Relaxed point defects in Si6Ge (C2)

Each is one defect in a periodic cell, named by the atoms that it adds and removes. Nearby atoms may have rearranged, and its site needn't be the most stable one. Unless it was free, the lattice is the bulk crystal's, which may come from another functional.

One interstitial Si atom (Ge12Si73, charge -1, atomic moments summing to 0.4 μB), loosely relaxed in r2SCAN:
85
Lattice="1.2267 5.3736 -8.662 -1.2267 5.3736 8.662 18.6787 2.6868 -0.0008" pbc="T T T"
Si 11.902 7.155 -8.244
Si 3.655 5.706 -7.424
Si 1.806 4.366 -6.832
Si 18.652 8.399 -6.208
Si 9.598 7.891 -5.638
Si 4.263 7.035 -5.55
Si 16.811 7.053 -5.543
Ge 7.465 6.683 -5.122
Si 14.962 8.417 -4.939
Si 6.662 4.513 -4.761
Si 11.235 6.476 -4.733
Si 0.631 7.045 -4.367
Si 8.65 3.676 -3.913
Si 8.652 9.168 -3.913
Si 13.09 7.537 -3.78
Si 4.906 5.665 -3.709
Si 17.518 5.733 -3.721
Si 15.695 4.414 -3.151
Si 15.71 9.78 -3.153
Si 3.046 4.342 -3.122
Si 10.31 5.11 -3.081
Si 1.234 5.717 -2.503
Si 13.9 5.744 -2.462
Si 13.923 11.122 -2.467
Ge 12.293 3.958 -2.27
Ge 12.329 9.33 -2.28
Ge 7.854 2.586 -1.975
Ge 7.82 8.05 -1.975
Si 18.087 7.065 -1.861
Ge 5.58 7.003 -1.797
Si 3.668 2.987 -1.316
Si 9.279 6.237 -1.314
Si 3.681 8.409 -1.295
Si 16.241 8.414 -1.27
Si 1.826 7.08 -0.669
Si 1.854 1.65 -0.645
Si 14.481 6.994 -0.579
Si 14.503 12.367 -0.585
Si 8.046 4.384 -0.376
Si 8.051 9.843 -0.367
Si 12.635 2.919 -0.115
Si 12.618 8.308 -0.125
Si 0.016 3.009 -0.032
Si 18.667 11.1 -0.035
Si 6.069 5.55 0.076
Si 6.093 11.027 0.101
Si 10.647 7.178 0.363
Si 4.146 4.306 0.536
Si 16.862 4.355 0.595
Si 4.227 9.701 0.576
Si 16.848 9.728 0.608
Si 6.739 2.252 1.193
Si 2.366 5.723 1.173
Si 9.501 3.64 1.306
Si 15.066 5.71 1.263
Si 9.393 8.943 1.329
Si 15.035 11.08 1.275
Si 0.575 4.348 1.823
Ge 13.16 4.34 1.772
Ge 13.109 9.711 1.787
Ge 10.963 5.412 1.972
Ge 10.873 10.727 2.021
Ge 6.391 6.596 2.211
Si 4.83 3.052 2.413
Si 4.732 8.31 2.376
Si 17.426 8.387 2.462
Si 8.334 7.761 3.039
Si 2.929 7.034 3.056
Si 15.58 7.054 3.117
Si 1.215 3.017 3.666
Si 5.61 4.849 3.723
Si 1.167 8.412 3.679
Si 13.73 8.419 3.723
Si 10.058 6.455 3.913
Si -0.608 7.035 4.313
Si 3.719 5.711 4.83
Si 16.298 5.732 4.927
Si 11.867 7.548 4.893
Si 1.893 4.344 5.498
Si 9.152 5.122 5.596
Si 0.049 5.694 6.152
Ge 4.351 6.967 6.775
Si 16.868 7.071 6.777
Si 8.124 6.228 7.378
Si 15.026 8.42 7.379

One interstitial Si atom (Ge24Si145, charge +2), relaxed in r2SCAN:
169
Lattice="-1.2267 -10.7471 8.662 1.2267 -10.7471 -8.662 18.6787 2.6868 -0.0008" pbc="T T T"
Si 11.915 -9.062 -8.296
Si 3.643 -10.419 -7.425
Si 1.797 -11.759 -6.814
Ge 12.107 -10.836 -6.665
Ge 7.581 -9.549 -6.401
Si 5.925 -7.726 -6.192
Si 18.645 -7.732 -6.177
Si 9.585 -8.391 -5.587
Si 4.146 -9.087 -5.52
Si 16.81 -9.081 -5.517
Si 2.394 -13.085 -4.966
Si 2.379 -7.702 -4.952
Si 14.958 -13.096 -4.906
Si 6.8 -11.348 -4.87
Si 14.965 -7.719 -4.905
Si 6.785 -5.916 -4.853
Si 11.324 -9.718 -4.718
Si 0.615 -14.456 -4.33
Si 19.28 -6.396 -4.327
Si 8.672 -12.374 -3.942
Si 8.651 -7 -3.919
Si 4.955 -15.789 -3.783
Si 13.1 -13.989 -3.751
Si 4.953 -10.415 -3.736
Si 17.515 -10.397 -3.697
Si 13.117 -8.603 -3.738
Si 4.907 -5.012 -3.721
Si 17.506 -5.018 -3.691
Si 13.107 -3.242 -3.743
Si 3.108 -17.132 -3.135
Si 3.088 -11.763 -3.149
Si 15.709 -11.729 -3.126
Si 10.371 -11.051 -3.052
Si 3.08 -6.394 -3.127
Si 15.705 -6.354 -3.119
Si 10.378 -5.676 -3.062
Si 1.263 -15.791 -2.484
Si 1.252 -10.414 -2.478
Si 1.247 -5.042 -2.478
Si 13.923 -15.774 -2.429
Si 13.926 -10.405 -2.429
Si 13.918 -5.034 -2.427
Ge 12.326 -12.198 -2.242
Ge 12.317 -6.826 -2.231
Ge 12.322 -1.454 -2.234
Ge 7.835 -13.476 -2.003
Ge 7.815 -8.134 -1.994
Ge 7.815 -2.748 -2.011
Ge 5.571 -14.441 -1.887
Si 18.104 -14.44 -1.851
Ge 5.571 -9.115 -1.804
Si 18.097 -9.066 -1.847
Ge 5.577 -3.735 -1.788
Si 18.094 -3.691 -1.842
Si 3.67 -18.484 -1.294
Si 9.371 -15.229 -1.345
Si 3.639 -13.107 -1.302
Si 9.325 -9.899 -1.317
Si 3.65 -7.745 -1.295
Si 9.315 -4.525 -1.328
Si 3.651 -2.366 -1.297
Si 16.26 -13.091 -1.246
Si 16.254 -7.718 -1.242
Si 16.248 -2.347 -1.243
Si 1.843 -19.821 -0.625
Si 14.504 -14.519 -0.559
Si 1.826 -14.448 -0.634
Si 14.501 -9.15 -0.555
Si 1.831 -9.078 -0.627
Si 14.499 -3.781 -0.555
Si 1.834 -3.708 -0.629
Si 8.113 -17.066 -0.488
Si 8.048 -11.684 -0.394
Si 8.051 -6.317 -0.402
Si 8.048 -0.953 -0.395
Si 12.64 -18.604 -0.096
Si 12.634 -13.221 -0.087
Si 12.623 -7.865 -0.085
Si 12.619 -2.498 -0.09
Si 0.006 -18.471 0
Si 6.071 -15.86 0.038
Si 18.675 -10.408 0.006
Si 18.675 -5.04 0.006
Si 18.676 0.328 -0.002
Si 6.071 -10.542 0.088
Si 6.071 -5.18 0.087
Si 6.069 0.196 0.081
Si 10.657 -14.356 0.407
Si 10.647 -9.007 0.401
Si 10.644 -3.644 0.395
Si 4.181 -11.814 0.543
Si 4.175 -17.179 0.571
Si 16.854 -17.144 0.629
Si 16.845 -11.771 0.631
Si 4.188 -6.457 0.558
Si 16.846 -6.4 0.636
Si 4.187 -1.084 0.563
Si 16.847 -1.03 0.63
Si 2.425 -5.036 1.239
Si 9.496 -17.964 1.294
Si 2.409 -15.755 1.252
Si 15.043 -15.798 1.301
Si 9.374 -12.576 1.324
Si 2.423 -10.396 1.25
Si 15.033 -10.428 1.308
Si 9.376 -7.215 1.317
Si 15.029 -5.062 1.306
Si 9.373 -1.855 1.318
Si 15.033 0.312 1.306
Si 6.922 -17.532 1.736
Ge 13.136 -17.187 1.803
Ge 13.115 -11.8 1.809
Ge 13.114 -6.439 1.806
Ge 13.125 -1.074 1.802
Si 0.576 -17.127 1.853
Si 0.584 -11.75 1.856
Si 0.582 -6.38 1.856
Ge 10.919 -16.139 2.015
Ge 10.875 -10.801 2.011
Ge 10.875 -5.441 2.001
Ge 6.376 -9.501 2.232
Ge 6.376 -4.135 2.231
Ge 6.376 -14.851 2.265
Si 4.731 -13.057 2.422
Si 4.77 -7.717 2.424
Si 4.766 -2.354 2.423
Si 17.42 -13.1 2.489
Si 17.423 -7.732 2.491
Si 17.421 -2.362 2.487
Si 2.976 -14.407 3.132
Si 15.582 -14.448 3.147
Si 8.344 -13.725 3.075
Si 15.579 -9.072 3.147
Si 2.987 -9.035 3.128
Si 8.326 -8.365 3.056
Si 2.972 -3.667 3.11
Si 15.581 -3.706 3.144
Si 8.324 -3 3.057
Si 1.166 -13.074 3.711
Si 5.604 -11.292 3.743
Si 1.176 -7.708 3.706
Si 5.594 -5.926 3.736
Si 13.731 -13.091 3.753
Si 13.726 -7.719 3.757
Si 10.048 -15.055 3.945
Si 10.042 -9.68 3.937
Si 10.049 -4.31 3.926
Si -0.614 -14.451 4.337
Si -0.607 -9.078 4.336
Si 7.423 -12.368 4.731
Si 7.429 -6.985 4.711
Si 3.737 -10.407 4.903
Si 11.873 -8.618 4.916
Si 16.285 -10.39 4.965
Si 16.288 -5.023 4.963
Si 1.884 -11.755 5.526
Si 14.481 -11.728 5.539
Si 14.479 -6.353 5.538
Si 9.154 -11.059 5.593
Si 9.158 -5.683 5.588
Si 0.041 -10.412 6.181
Si 12.694 -10.407 6.233
Ge 11.1 -6.823 6.421
Ge 6.602 -8.156 6.617
Si 16.88 -9.063 6.815
Ge 4.355 -9.119 6.856
Si 8.094 -9.921 7.331
Si 15.034 -7.716 7.415
Si 13.287 -9.156 8.103
